Relaxed structures from a DFT study of an adlayer of Cp on N/Ti-terminated TiN(100)

They can include metastable forms and reference structures, such as a clean host or a free molecule. Learned potentials proposed many of the starting structures, and made any amorphous part.

A slab (C20H20N60Ti60), relaxed in rev-vdW-DF2 with the first 60 atoms held:
160
Lattice="12.3329 0 0 -5.8037 10.882 0 0 0 25" pbc="T T F"
N 0.01 0 6
Ti 7.627 0.363 6
N 2.912 0.726 6
Ti 10.529 1.088 6
N 5.814 1.451 6
Ti 1.098 1.814 6
N 8.716 2.176 6
Ti 4 2.539 6
N -0.715 2.902 6
Ti 6.902 3.265 6
N 2.186 3.627 6
Ti 9.804 3.99 6
N 5.088 4.353 6
Ti 0.373 4.715 6
N 7.99 5.078 6
Ti 3.275 5.441 6
N -1.441 5.804 6
Ti 6.177 6.167 6
N 1.461 6.529 6
Ti -3.255 6.892 6
N 4.363 7.255 6
Ti -0.353 7.617 6
N 7.265 7.98 6
Ti 2.549 8.343 6
N -2.166 8.706 6
Ti 5.451 9.068 6
N 0.736 9.431 6
Ti -3.98 9.794 6
N 3.637 10.156 6
Ti -1.078 10.519 6
Ti 0.01 0 8.115
N 7.627 0.363 8.115
Ti 2.912 0.726 8.115
N 10.529 1.088 8.115
Ti 5.814 1.451 8.115
N 1.098 1.814 8.115
Ti 8.716 2.176 8.115
N 4 2.539 8.115
Ti -0.715 2.902 8.115
N 6.902 3.265 8.115
Ti 2.186 3.627 8.115
N 9.804 3.99 8.115
Ti 5.088 4.353 8.115
N 0.373 4.715 8.115
Ti 7.99 5.078 8.115
N 3.275 5.441 8.115
Ti -1.441 5.804 8.115
N 6.177 6.167 8.115
Ti 1.461 6.529 8.115
N -3.255 6.892 8.115
Ti 4.363 7.255 8.115
N -0.353 7.617 8.115
Ti 7.265 7.98 8.115
N 2.549 8.343 8.115
Ti -2.166 8.706 8.115
N 5.451 9.068 8.115
Ti 0.736 9.431 8.115
N -3.98 9.794 8.115
Ti 3.637 10.156 8.115
N -1.078 10.519 8.115
Ti 7.621 0.362 10.237
Ti 10.542 1.086 10.198
Ti 1.1 1.815 10.245
Ti 4.003 2.536 10.237
Ti 6.902 3.264 10.247
Ti 9.802 3.993 10.237
Ti 0.372 4.715 10.245
Ti 3.263 5.444 10.197
Ti 6.184 6.168 10.236
Ti -3.265 6.885 10.209
Ti 2.538 8.347 10.247
Ti 5.464 9.066 10.247
Ti -1.067 10.527 10.21
N 2.913 0.723 10.261
N 5.818 1.456 10.255
N 8.718 2.175 10.253
N -0.714 2.902 10.258
N 2.185 3.627 10.257
N 5.087 4.354 10.253
N 7.987 5.073 10.256
N -1.441 5.806 10.261
N 1.455 6.532 10.259
N 4.361 7.258 10.258
Ti -0.344 7.622 10.255
N 7.266 7.977 10.263
N -2.166 8.706 10.261
N 0.735 9.434 10.264
Ti -3.988 9.789 10.255
N 3.64 10.154 10.258
N -5.787 10.88 10.259
N 10.545 1.078 12.216
N 3.264 5.455 12.214
N 7.654 0.371 12.322
Ti 2.935 0.72 12.288
Ti 5.82 1.456 12.34
Ti 8.737 2.171 12.277
N 4 2.55 12.338
Ti -0.717 2.881 12.314
Ti 2.188 3.649 12.312
N 9.805 3.98 12.341
Ti 5.066 4.359 12.277
Ti 7.984 5.073 12.337
Ti -1.462 5.81 12.286
N 6.15 6.159 12.315
Ti 1.466 6.53 12.315
N -3.246 6.885 12.254
Ti 4.347 7.246 12.287
Ti 7.286 7.958 12.326
Ti -2.166 8.705 12.281
Ti 0.716 9.452 12.322
Ti 3.655 10.167 12.29
N -1.086 10.524 12.256
Ti -5.796 10.88 12.316
N 1.124 1.825 12.364
N 6.902 3.265 12.414
N 0.349 4.706 12.367
N -0.355 7.619 12.403
N 2.546 8.366 12.382
N 5.455 9.045 12.381
N -3.976 9.792 12.404
C 5.909 0.923 14.744
H 6.673 1.697 14.844
C 11.128 2.21 14.834
C 2.629 4.358 14.812
H 6.998 4.945 14.834
C 7.811 5.667 14.751
C 7.663 7.099 14.82
C 0.345 10.387 14.839
C 9.86 0.292 14.936
C -0.322 1.089 14.881
C 9.796 1.707 14.893
C 4 4.736 14.885
C 1.852 5.557 14.864
H 6.718 7.639 14.916
H 1.324 9.914 14.924
C 5.429 10.797 14.937
H 0.76 1.143 14.98
C 4.522 1.123 14.979
H 8.893 2.305 15.047
H -0.903 3.248 15.002
H 2.231 3.352 14.977
H 4.842 4.055 15.038
C 9.178 5.379 14.987
H 0.768 5.6 14.974
C 4.066 6.15 14.953
C 2.738 6.652 14.954
H 4.027 2.084 15.075
H 9.602 4.386 15.09
H 4.966 6.729 15.147
C -3.403 7.648 15.088
H 2.451 7.693 15.089
C -0.882 9.757 15.107
H 5.809 9.786 15.073
H 3.216 10.507 15.13
C -2.459 6.595 15.161
C -1.893 10.751 15.168
H -3.214 8.7 15.26
H -1.003 8.693 15.283
H -1.403 6.684 15.417
H -2.944 10.604 15.415

A slab (C20H20N60Ti60), relaxed in rev-vdW-DF2 with the first 60 atoms held:
160
Lattice="12.3329 0 0 -5.8037 10.882 0 0 0 25" pbc="T T F"
N 0.01 0 6
Ti 7.627 0.363 6
N 2.912 0.726 6
Ti 10.529 1.088 6
N 5.814 1.451 6
Ti 1.098 1.814 6
N 8.716 2.176 6
Ti 4 2.539 6
N -0.715 2.902 6
Ti 6.902 3.265 6
N 2.186 3.627 6
Ti 9.804 3.99 6
N 5.088 4.353 6
Ti 0.373 4.715 6
N 7.99 5.078 6
Ti 3.275 5.441 6
N -1.441 5.804 6
Ti 6.177 6.167 6
N 1.461 6.529 6
Ti -3.255 6.892 6
N 4.363 7.255 6
Ti -0.353 7.617 6
N 7.265 7.98 6
Ti 2.549 8.343 6
N -2.166 8.706 6
Ti 5.451 9.068 6
N 0.736 9.431 6
Ti -3.98 9.794 6
N 3.637 10.156 6
Ti -1.078 10.519 6
Ti 0.01 0 8.115
N 7.627 0.363 8.115
Ti 2.912 0.726 8.115
N 10.529 1.088 8.115
Ti 5.814 1.451 8.115
N 1.098 1.814 8.115
Ti 8.716 2.176 8.115
N 4 2.539 8.115
Ti -0.715 2.902 8.115
N 6.902 3.265 8.115
Ti 2.186 3.627 8.115
N 9.804 3.99 8.115
Ti 5.088 4.353 8.115
N 0.373 4.715 8.115
Ti 7.99 5.078 8.115
N 3.275 5.441 8.115
Ti -1.441 5.804 8.115
N 6.177 6.167 8.115
Ti 1.461 6.529 8.115
N -3.255 6.892 8.115
Ti 4.363 7.255 8.115
N -0.353 7.617 8.115
Ti 7.265 7.98 8.115
N 2.549 8.343 8.115
Ti -2.166 8.706 8.115
N 5.451 9.068 8.115
Ti 0.736 9.431 8.115
N -3.98 9.794 8.115
Ti 3.637 10.156 8.115
N -1.078 10.519 8.115
Ti 10.53 1.089 10.245
Ti 1.097 1.812 10.245
Ti 6.903 3.278 10.21
Ti 9.8 3.991 10.237
Ti 0.379 4.705 10.198
Ti 3.284 5.431 10.247
Ti 6.179 6.159 10.236
Ti -3.255 6.891 10.247
Ti -0.355 7.623 10.236
Ti 2.541 8.352 10.247
Ti 5.444 9.077 10.198
Ti -3.977 9.792 10.237
Ti -1.079 10.505 10.209
N 0.01 0.001 10.257
Ti 7.627 0.353 10.254
N 2.914 0.726 10.261
N 5.814 1.451 10.261
N 8.713 2.175 10.261
Ti 4.001 2.548 10.255
N -0.715 2.9 10.257
N 2.191 3.622 10.26
N 5.092 4.353 10.264
N 7.992 5.083 10.256
N -1.439 5.802 10.253
N 1.465 6.528 10.258
N 4.359 7.255 10.258
N 7.263 7.981 10.253
N -2.169 8.7 10.255
N 0.732 9.43 10.263
N 3.633 10.161 10.259
N 0.39 4.709 12.215
N 5.434 9.073 12.215
Ti 2.928 0.709 12.285
Ti 5.814 1.45 12.281
Ti 8.7 2.191 12.284
Ti -0.698 2.913 12.315
N 6.91 3.259 12.256
Ti 2.185 3.631 12.314
N 9.812 3.993 12.341
Ti 5.116 4.344 12.327
Ti 7.991 5.085 12.339
Ti -1.425 5.786 12.279
N 6.17 6.194 12.316
Ti 1.46 6.51 12.287
Ti 4.363 7.272 12.288
N -0.347 7.589 12.317
Ti 7.249 7.997 12.278
Ti -2.167 8.697 12.338
Ti 0.707 9.438 12.325
N -3.989 9.789 12.34
Ti 3.639 10.151 12.314
N -1.087 10.522 12.253
Ti 6.522 10.87 12.313
N 7.625 0.364 12.403
N 10.527 1.114 12.366
N 1.101 1.786 12.366
N 4.003 2.536 12.404
N 3.296 5.448 12.383
N -3.255 6.891 12.416
N 2.528 8.335 12.383
C 7.404 4.945 14.746
C -1.588 8.843 14.75
C -0.325 3.639 14.815
C 6.058 4.436 14.822
H 7.686 5.995 14.831
H -1.87 7.793 14.841
C -0.241 9.351 14.822
C 6.145 10.132 14.817
C 1.09 3.457 14.875
C -0.577 5.04 14.882
H 5.152 5.039 14.91
C 0.668 5.71 14.949
C 5.16 8.056 14.946
H 0.664 8.747 14.916
C 6.403 8.732 14.88
C 4.729 10.308 14.875
H 0.349 0.045 14.982
H 10.02 0.382 14.982
H 1.598 2.499 14.981
H -1.062 2.847 14.981
C 8.274 3.852 14.992
C 1.696 4.728 14.954
H -1.555 5.507 15.032
H 7.382 8.27 15.033
C 4.128 9.034 14.953
C -2.456 9.94 14.982
C 6.133 3.06 15.101
H 9.352 3.912 15.096
H 2.758 4.921 15.096
H 0.804 6.773 15.141
H 5.029 6.993 15.14
H 3.067 8.836 15.092
H -3.535 9.882 15.083
C -0.315 10.73 15.084
C 4.123 0.222 15.154
C 7.498 2.689 15.178
H 6.347 0.488 15.252
H 5.275 2.422 15.279
H 3.727 1.208 15.397
H 7.896 1.708 15.437

A slab (C20H20N60Ti60), relaxed in rev-vdW-DF2 with the first 60 atoms held:
160
Lattice="12.3329 0 0 -5.8037 10.882 0 0 0 25" pbc="T T F"
N 0.01 0 6
Ti 7.627 0.363 6
N 2.912 0.726 6
Ti 10.529 1.088 6
N 5.814 1.451 6
Ti 1.098 1.814 6
N 8.716 2.176 6
Ti 4 2.539 6
N -0.715 2.902 6
Ti 6.902 3.265 6
N 2.186 3.627 6
Ti 9.804 3.99 6
N 5.088 4.353 6
Ti 0.373 4.715 6
N 7.99 5.078 6
Ti 3.275 5.441 6
N -1.441 5.804 6
Ti 6.177 6.167 6
N 1.461 6.529 6
Ti -3.255 6.892 6
N 4.363 7.255 6
Ti -0.353 7.617 6
N 7.265 7.98 6
Ti 2.549 8.343 6
N -2.166 8.706 6
Ti 5.451 9.068 6
N 0.736 9.431 6
Ti -3.98 9.794 6
N 3.637 10.156 6
Ti -1.078 10.519 6
Ti 0.01 0 8.115
N 7.627 0.363 8.115
Ti 2.912 0.726 8.115
N 10.529 1.088 8.115
Ti 5.814 1.451 8.115
N 1.098 1.814 8.115
Ti 8.716 2.176 8.115
N 4 2.539 8.115
Ti -0.715 2.902 8.115
N 6.902 3.265 8.115
Ti 2.186 3.627 8.115
N 9.804 3.99 8.115
Ti 5.088 4.353 8.115
N 0.373 4.715 8.115
Ti 7.99 5.078 8.115
N 3.275 5.441 8.115
Ti -1.441 5.804 8.115
N 6.177 6.167 8.115
Ti 1.461 6.529 8.115
N -3.255 6.892 8.115
Ti 4.363 7.255 8.115
N -0.353 7.617 8.115
Ti 7.265 7.98 8.115
N 2.549 8.343 8.115
Ti -2.166 8.706 8.115
N 5.451 9.068 8.115
Ti 0.736 9.431 8.115
N -3.98 9.794 8.115
Ti 3.637 10.156 8.115
N -1.078 10.519 8.115
Ti 7.638 0.37 10.208
Ti 10.523 1.087 10.237
Ti 1.109 1.811 10.198
Ti 4.001 2.54 10.246
Ti 6.904 3.262 10.237
Ti 9.805 3.99 10.247
Ti 0.369 4.717 10.237
Ti 3.274 5.439 10.245
Ti 6.164 6.168 10.198
Ti -3.247 6.893 10.236
Ti -0.365 7.61 10.211
Ti 5.439 9.072 10.247
Ti -3.968 9.791 10.247
N 2.918 0.723 10.26
N 5.814 1.448 10.261
N 8.719 2.181 10.255
N -0.714 2.9 10.254
N 2.187 3.627 10.257
N 5.087 4.352 10.257
N 7.988 5.079 10.253
N -1.445 5.799 10.256
N 1.46 6.531 10.261
N 4.356 7.256 10.259
N 7.262 7.983 10.258
Ti 2.557 8.347 10.254
N -2.166 8.702 10.264
N 0.735 9.431 10.261
N 3.636 10.16 10.263
Ti -1.086 10.514 10.255
N -5.791 10.879 10.258
N 7.62 0.368 12.249
N 1.112 1.801 12.215
N 6.165 6.179 12.216
Ti 0.026 0.009 12.29
Ti 2.907 0.724 12.314
N 10.555 1.095 12.32
Ti 5.835 1.444 12.287
Ti 8.722 2.18 12.336
Ti -0.694 2.895 12.279
N 6.901 3.274 12.339
Ti 2.184 3.606 12.312
Ti 5.09 4.373 12.315
N 0.373 4.705 12.341
Ti 7.967 5.083 12.277
Ti -1.448 5.797 12.34
Ti 1.44 6.535 12.284
N -3.283 6.884 12.314
Ti 4.368 7.255 12.315
N -0.344 7.612 12.26
Ti 7.248 7.971 12.285
Ti -2.146 8.683 12.327
Ti 0.737 9.432 12.282
Ti 3.617 10.176 12.324
N 4.024 2.549 12.367
N 9.803 3.989 12.416
N 3.25 5.43 12.364
N 2.546 8.342 12.403
N 5.447 9.09 12.384
N -3.977 9.77 12.382
N -1.075 10.517 12.404
C -1.625 6.363 14.744
C 9.027 0.169 14.821
C 8.822 1.594 14.751
C 1.69 2.922 14.825
C 5.517 5.057 14.806
H -2.426 5.626 14.819
C -1.8 7.793 14.827
C 1.715 0.625 14.946
C 0.358 1.048 14.935
C 2.534 1.772 14.88
H 9.605 2.348 14.853
C 0.341 2.464 14.879
C 6.886 5.445 14.889
C 4.731 6.25 14.864
H -2.754 8.316 14.907
H 4.188 10.551 14.917
H 3.618 1.79 14.989
C 7.44 1.824 14.974
H -0.541 3.092 15.031
H 2.025 3.949 14.991
H 5.127 4.048 14.971
H 7.733 4.77 15.04
C -0.256 6.099 14.999
H 3.647 6.286 14.968
C 6.941 6.857 14.965
C 5.609 7.351 14.961
H 11.826 0.414 15.126
C 6.794 0.582 15.138
H 6.969 2.796 15.078
H 0.189 5.114 15.099
C -0.549 8.361 15.121
H 5.316 8.39 15.101
C 1.977 10.448 15.07
H -3.743 10.483 15.084
C 0.413 7.324 15.198
H 7.836 7.443 15.165
H 1.83 9.386 15.231
H -0.381 9.415 15.306
H 5.739 0.455 15.374
H 1.464 7.427 15.468

A slab (C20H20N60Ti60), relaxed in rev-vdW-DF2 with the first 60 atoms held:
160
Lattice="12.3329 0 0 -5.8037 10.882 0 0 0 25" pbc="T T F"
N 0.01 0 6
Ti 7.627 0.363 6
N 2.912 0.726 6
Ti 10.529 1.088 6
N 5.814 1.451 6
Ti 1.098 1.814 6
N 8.716 2.176 6
Ti 4 2.539 6
N -0.715 2.902 6
Ti 6.902 3.265 6
N 2.186 3.627 6
Ti 9.804 3.99 6
N 5.088 4.353 6
Ti 0.373 4.715 6
N 7.99 5.078 6
Ti 3.275 5.441 6
N -1.441 5.804 6
Ti 6.177 6.167 6
N 1.461 6.529 6
Ti -3.255 6.892 6
N 4.363 7.255 6
Ti -0.353 7.617 6
N 7.265 7.98 6
Ti 2.549 8.343 6
N -2.166 8.706 6
Ti 5.451 9.068 6
N 0.736 9.431 6
Ti -3.98 9.794 6
N 3.637 10.156 6
Ti -1.078 10.519 6
Ti 0.01 0 8.115
N 7.627 0.363 8.115
Ti 2.912 0.726 8.115
N 10.529 1.088 8.115
Ti 5.814 1.451 8.115
N 1.098 1.814 8.115
Ti 8.716 2.176 8.115
N 4 2.539 8.115
Ti -0.715 2.902 8.115
N 6.902 3.265 8.115
Ti 2.186 3.627 8.115
N 9.804 3.99 8.115
Ti 5.088 4.353 8.115
N 0.373 4.715 8.115
Ti 7.99 5.078 8.115
N 3.275 5.441 8.115
Ti -1.441 5.804 8.115
N 6.177 6.167 8.115
Ti 1.461 6.529 8.115
N -3.255 6.892 8.115
Ti 4.363 7.255 8.115
N -0.353 7.617 8.115
Ti 7.265 7.98 8.115
N 2.549 8.343 8.115
Ti -2.166 8.706 8.115
N 5.451 9.068 8.115
Ti 0.736 9.431 8.115
N -3.98 9.794 8.115
Ti 3.637 10.156 8.115
N -1.078 10.519 8.115
Ti 10.516 1.091 10.247
Ti 1.111 1.81 10.247
Ti 6.913 3.272 10.209
Ti 9.797 3.989 10.237
Ti 0.384 4.713 10.198
Ti 3.275 5.442 10.245
Ti 6.178 6.164 10.237
Ti -3.255 6.892 10.247
Ti -0.357 7.619 10.237
Ti 2.549 8.341 10.245
Ti 5.438 9.069 10.198
Ti -3.973 9.794 10.236
Ti -1.091 10.512 10.211
N 0.007 0.002 10.258
Ti 7.635 0.367 10.254
N 2.912 0.722 10.264
N 5.813 1.45 10.261
N 8.714 2.18 10.263
Ti 3.992 2.533 10.255
N -0.713 2.899 10.258
N 2.193 3.625 10.259
N 5.088 4.35 10.261
N 7.993 5.082 10.256
N -1.44 5.802 10.254
N 1.462 6.529 10.257
N 4.361 7.254 10.257
N 7.263 7.981 10.253
N -2.171 8.701 10.256
N 0.735 9.433 10.261
N 3.63 10.158 10.259
N 0.386 4.703 12.214
N 5.438 9.08 12.216
Ti 2.932 0.703 12.327
Ti 5.814 1.451 12.282
Ti 8.695 2.196 12.325
Ti -0.7 2.911 12.288
N 6.893 3.269 12.252
Ti 2.181 3.625 12.314
N 9.83 3.997 12.318
Ti 5.109 4.346 12.286
Ti 7.996 5.081 12.338
Ti -1.419 5.797 12.279
N 6.175 6.175 12.34
Ti 1.458 6.508 12.313
Ti 4.364 7.275 12.316
N -0.353 7.608 12.341
Ti 7.241 7.985 12.277
Ti -2.174 8.7 12.339
Ti 0.714 9.437 12.283
N -4.01 9.785 12.315
Ti 3.642 10.157 12.315
N -1.07 10.513 12.258
Ti 6.522 10.873 12.285
N 7.623 0.363 12.403
N 10.525 1.11 12.383
N 1.101 1.79 12.382
N 4.003 2.537 12.404
N 3.298 5.451 12.367
N -3.256 6.891 12.416
N 2.524 8.332 12.364
C 8.124 4.494 14.749
C -2.348 9.279 14.747
C 8.316 3.067 14.821
H 8.915 5.24 14.844
C 0.971 5.832 14.82
C 4.807 7.945 14.81
H -3.147 8.541 14.827
C -2.525 10.708 14.821
H 2.323 0.347 14.906
H 9.277 2.557 14.915
C -0.375 3.968 14.939
C 1.807 4.676 14.88
C -0.381 5.384 14.877
C 6.168 8.362 14.886
C 3.997 9.121 14.869
C 0.98 3.535 14.95
H 2.891 4.687 14.988
C 6.747 4.738 14.982
H -1.258 6.019 15.028
H 1.313 6.858 14.985
H 4.439 6.928 14.975
H 7.029 7.706 15.038
C -0.978 9.018 14.998
H 2.913 9.134 14.972
C 6.194 9.776 14.96
C 4.851 10.241 14.959
C 4.531 0.4 15.105
H 10.339 0.391 15.1
H 1.319 2.51 15.09
C 7.067 2.477 15.083
H -1.244 3.342 15.13
H 6.286 5.715 15.086
H -0.531 8.036 15.102
C 6.09 3.502 15.155
C -0.31 10.246 15.185
H -5.256 10.38 15.158
H 6.912 1.418 15.253
H 4.697 1.456 15.28
H 5.036 3.386 15.402
H 0.743 10.352 15.446

A slab (C25H25N60Ti60), relaxed in rev-vdW-DF2 with the first 60 atoms held:
170
Lattice="12.3329 0 0 -5.8037 10.882 0 0 0 25" pbc="T T F"
N 0.01 0 6
Ti 7.627 0.363 6
N 2.912 0.726 6
Ti 10.529 1.088 6
N 5.814 1.451 6
Ti 1.098 1.814 6
N 8.716 2.176 6
Ti 4 2.539 6
N -0.715 2.902 6
Ti 6.902 3.265 6
N 2.186 3.627 6
Ti 9.804 3.99 6
N 5.088 4.353 6
Ti 0.373 4.715 6
N 7.99 5.078 6
Ti 3.275 5.441 6
N -1.441 5.804 6
Ti 6.177 6.167 6
N 1.461 6.529 6
Ti -3.255 6.892 6
N 4.363 7.255 6
Ti -0.353 7.617 6
N 7.265 7.98 6
Ti 2.549 8.343 6
N -2.166 8.706 6
Ti 5.451 9.068 6
N 0.736 9.431 6
Ti -3.98 9.794 6
N 3.637 10.156 6
Ti -1.078 10.519 6
Ti 0.01 0 8.115
N 7.627 0.363 8.115
Ti 2.912 0.726 8.115
N 10.529 1.088 8.115
Ti 5.814 1.451 8.115
N 1.098 1.814 8.115
Ti 8.716 2.176 8.115
N 4 2.539 8.115
Ti -0.715 2.902 8.115
N 6.902 3.265 8.115
Ti 2.186 3.627 8.115
N 9.804 3.99 8.115
Ti 5.088 4.353 8.115
N 0.373 4.715 8.115
Ti 7.99 5.078 8.115
N 3.275 5.441 8.115
Ti -1.441 5.804 8.115
N 6.177 6.167 8.115
Ti 1.461 6.529 8.115
N -3.255 6.892 8.115
Ti 4.363 7.255 8.115
N -0.353 7.617 8.115
Ti 7.265 7.98 8.115
N 2.549 8.343 8.115
Ti -2.166 8.706 8.115
N 5.451 9.068 8.115
Ti 0.736 9.431 8.115
N -3.98 9.794 8.115
Ti 3.637 10.156 8.115
N -1.078 10.519 8.115
Ti 10.517 1.092 10.235
Ti 1.094 1.816 10.249
Ti 3.984 2.531 10.234
Ti 6.918 3.266 10.242
Ti 9.798 3.986 10.224
N 7.992 5.083 10.247
Ti 6.184 6.163 10.188
Ti -3.252 6.892 10.23
N 4.358 7.247 10.246
Ti -0.34 7.627 10.195
Ti 2.548 8.353 10.239
Ti 5.444 9.071 10.222
Ti -3.971 9.804 10.248
Ti -1.084 10.521 10.24
N 0.006 0 10.256
Ti 7.646 0.359 10.252
N 2.908 0.725 10.263
N 5.817 1.452 10.266
N 8.715 2.18 10.267
N -0.723 2.903 10.264
N 2.184 3.618 10.275
N 5.089 4.346 10.261
Ti 0.38 4.7 10.25
Ti 3.263 5.422 10.252
N -1.434 5.804 10.256
N 1.465 6.524 10.26
N 7.27 7.984 10.254
N -2.163 8.707 10.255
N 0.738 9.439 10.258
N 3.639 10.158 10.262
N 6.165 6.179 12.203
N -0.334 7.615 12.205
N 10.527 1.079 12.268
Ti 5.81 1.451 12.276
N 1.05 1.796 12.318
N 4.018 2.542 12.325
N 9.789 4.047 12.303
Ti 5.101 4.366 12.298
Ti 7.977 5.096 12.317
Ti -1.431 5.826 12.284
Ti 1.449 6.525 12.307
N -3.231 6.902 12.324
Ti 4.379 7.225 12.255
Ti 7.278 7.953 12.307
N 2.569 8.338 12.34
Ti -2.142 8.703 12.296
N 5.461 9.04 12.282
Ti 0.735 9.414 12.324
N -1.079 10.526 12.346
Ti 6.518 10.862 12.292
N 7.629 0.361 12.417
Ti 2.915 0.724 12.377
Ti 8.719 2.201 12.376
Ti -0.744 2.93 12.368
N 6.91 3.259 12.364
Ti 2.203 3.602 12.351
N 0.37 4.701 12.389
N 3.272 5.434 12.401
N -3.981 9.777 12.406
Ti 3.639 10.151 12.388
H 3.942 8.976 14.303
H 6.481 9.863 14.402
H 9.168 1.252 14.452
H -0.652 1.886 14.477
C 7.515 5.678 14.627
H 1.972 0.283 14.723
C 2.666 1.127 14.712
C 9.501 2.273 14.669
C 10.911 2.644 14.657
H 8.491 5.191 14.711
C 4.228 9.94 14.742
H 1.219 2.856 14.814
H 6.131 3.933 14.792
C 6.268 5.01 14.778
C 7.282 7.079 14.807
C -1.156 8.392 14.812
C 0.18 8.91 14.775
C 2.249 2.507 14.864
C 0.302 6.621 14.915
C -1.076 6.982 14.893
C 1.068 7.803 14.867
H 0.469 9.951 14.934
C 5.629 10.315 14.922
C 5.278 5.986 15.031
H 8.057 7.828 14.992
H 2.147 7.87 14.996
H -2.061 8.987 14.971
H 0.698 5.618 15.057
H -1.911 6.302 15.061
C 5.908 7.244 15.085
C 3.999 1.052 15.213
H 4.225 5.81 15.231
H 4.573 0.139 15.339
C 3.318 3.219 15.422
H 5.441 8.162 15.414
C 4.403 2.329 15.621
C 8.873 3.067 15.647
C -1.26 3.66 15.629
H 3.284 4.263 15.72
H 7.826 3.004 15.938
H -0.317 4.109 15.932
C 3.557 10.35 15.94
H 5.356 2.568 16.09
C 11.55 0.083 16.151
C 9.827 3.932 16.218
H 2.502 10.187 16.16
H 0.133 0.507 16.565
C 10.275 0.109 16.773
H 9.635 4.671 16.995
H 10.049 0.571 17.733

A slab (C25H25N60Ti60), relaxed in rev-vdW-DF2 with the first 60 atoms held:
170
Lattice="12.3329 0 0 -5.8037 10.882 0 0 0 25" pbc="T T F"
N 0.01 0 6
Ti 7.627 0.363 6
N 2.912 0.726 6
Ti 10.529 1.088 6
N 5.814 1.451 6
Ti 1.098 1.814 6
N 8.716 2.176 6
Ti 4 2.539 6
N -0.715 2.902 6
Ti 6.902 3.265 6
N 2.186 3.627 6
Ti 9.804 3.99 6
N 5.088 4.353 6
Ti 0.373 4.715 6
N 7.99 5.078 6
Ti 3.275 5.441 6
N -1.441 5.804 6
Ti 6.177 6.167 6
N 1.461 6.529 6
Ti -3.255 6.892 6
N 4.363 7.255 6
Ti -0.353 7.617 6
N 7.265 7.98 6
Ti 2.549 8.343 6
N -2.166 8.706 6
Ti 5.451 9.068 6
N 0.736 9.431 6
Ti -3.98 9.794 6
N 3.637 10.156 6
Ti -1.078 10.519 6
Ti 0.01 0 8.115
N 7.627 0.363 8.115
Ti 2.912 0.726 8.115
N 10.529 1.088 8.115
Ti 5.814 1.451 8.115
N 1.098 1.814 8.115
Ti 8.716 2.176 8.115
N 4 2.539 8.115
Ti -0.715 2.902 8.115
N 6.902 3.265 8.115
Ti 2.186 3.627 8.115
N 9.804 3.99 8.115
Ti 5.088 4.353 8.115
N 0.373 4.715 8.115
Ti 7.99 5.078 8.115
N 3.275 5.441 8.115
Ti -1.441 5.804 8.115
N 6.177 6.167 8.115
Ti 1.461 6.529 8.115
N -3.255 6.892 8.115
Ti 4.363 7.255 8.115
N -0.353 7.617 8.115
Ti 7.265 7.98 8.115
N 2.549 8.343 8.115
Ti -2.166 8.706 8.115
N 5.451 9.068 8.115
Ti 0.736 9.431 8.115
N -3.98 9.794 8.115
Ti 3.637 10.156 8.115
N -1.078 10.519 8.115
Ti 7.628 0.358 10.25
Ti 10.513 1.087 10.25
Ti 1.101 1.832 10.197
Ti 4.005 2.535 10.241
Ti 6.901 3.245 10.234
Ti 0.382 4.719 10.24
N -1.445 5.796 10.247
Ti 6.17 6.179 10.242
Ti -3.261 6.896 10.186
Ti -0.349 7.614 10.223
N 7.267 7.984 10.248
Ti 2.558 8.336 10.235
Ti 5.448 9.061 10.224
Ti -3.979 9.796 10.231
Ti -1.072 10.531 10.248
N 0.007 0.007 10.255
N 2.912 0.729 10.256
N 5.815 1.447 10.261
N 8.709 2.169 10.275
N -0.721 2.903 10.261
N 2.193 3.634 10.258
Ti 9.795 3.972 10.252
N 5.088 4.356 10.267
N 7.984 5.074 10.261
Ti 3.264 5.453 10.253
N 1.462 6.532 10.262
N 4.366 7.255 10.266
N -2.167 8.712 10.252
N 0.736 9.427 10.259
N 3.641 10.151 10.264
N 1.088 1.828 12.211
N -3.248 6.886 12.199
Ti 0.022 0.018 12.278
N 7.631 0.314 12.323
Ti 2.898 0.745 12.296
Ti 8.691 2.175 12.341
N 4.007 2.542 12.344
Ti -0.71 2.892 12.308
N 6.903 3.277 12.327
Ti 2.173 3.621 12.329
Ti 5.093 4.347 12.28
N 0.36 4.734 12.338
Ti 7.997 5.094 12.297
Ti -1.477 5.806 12.259
N -0.384 7.609 12.278
Ti 7.286 7.976 12.314
N 2.544 8.333 12.266
Ti -2.202 8.7 12.308
N 5.507 9.083 12.303
Ti 0.723 9.405 12.305
N -3.982 9.821 12.325
N 10.52 1.078 12.392
Ti 5.814 1.456 12.383
N 9.802 3.983 12.396
N 3.274 5.442 12.417
N 6.166 6.169 12.359
Ti 1.458 6.532 12.378
Ti 4.386 7.269 12.37
Ti 3.674 10.143 12.373
N -1.094 10.509 12.404
H 0.354 6.224 14.293
H -0.228 8.858 14.385
H 3.415 7.168 14.481
H 2.669 9.631 14.461
C 3.723 9.384 14.63
C 6.123 1.521 14.729
C 8.089 7.94 14.65
C 4.119 7.982 14.692
H 7.288 8.677 14.74
H 5.538 0.597 14.777
H 8.208 0.683 14.827
C 2.21 1.561 14.829
C 1.98 2.975 14.759
H 6.949 6.034 14.783
C 7.906 6.54 14.775
C 1.001 6.98 14.756
C -2.844 8.212 14.784
C 0.956 0.92 14.932
C 7.557 1.547 14.897
C -0.055 1.923 14.938
C 0.574 3.181 14.86
H 2.729 3.754 14.921
C 0.605 8.377 14.904
H 3.184 1.089 14.987
H 0.086 4.146 14.983
C -3.161 5.944 14.979
C -2.197 6.971 15.014
H -2.416 9.194 15.008
H 11.214 1.757 15.083
H -5.011 10.74 15.111
C 5.643 2.784 15.215
H 9.364 4.893 15.167
H 4.597 3.052 15.344
H -1.167 6.855 15.325
C 7.918 2.792 15.419
C 6.735 3.556 15.617
C 4.516 10.073 15.581
H 8.928 3.07 15.718
C 5.115 7.878 15.678
H 10.221 0.241 15.846
C 1.693 6.634 15.955
H 5.571 6.955 16.027
H 6.682 4.538 16.079
C 1.1 8.832 16.131
H 2.092 5.648 16.194
C 5.381 9.159 16.201
H 0.991 9.842 16.527
C 1.774 7.765 16.772
H 6.11 9.393 16.977
H 2.285 7.823 17.731
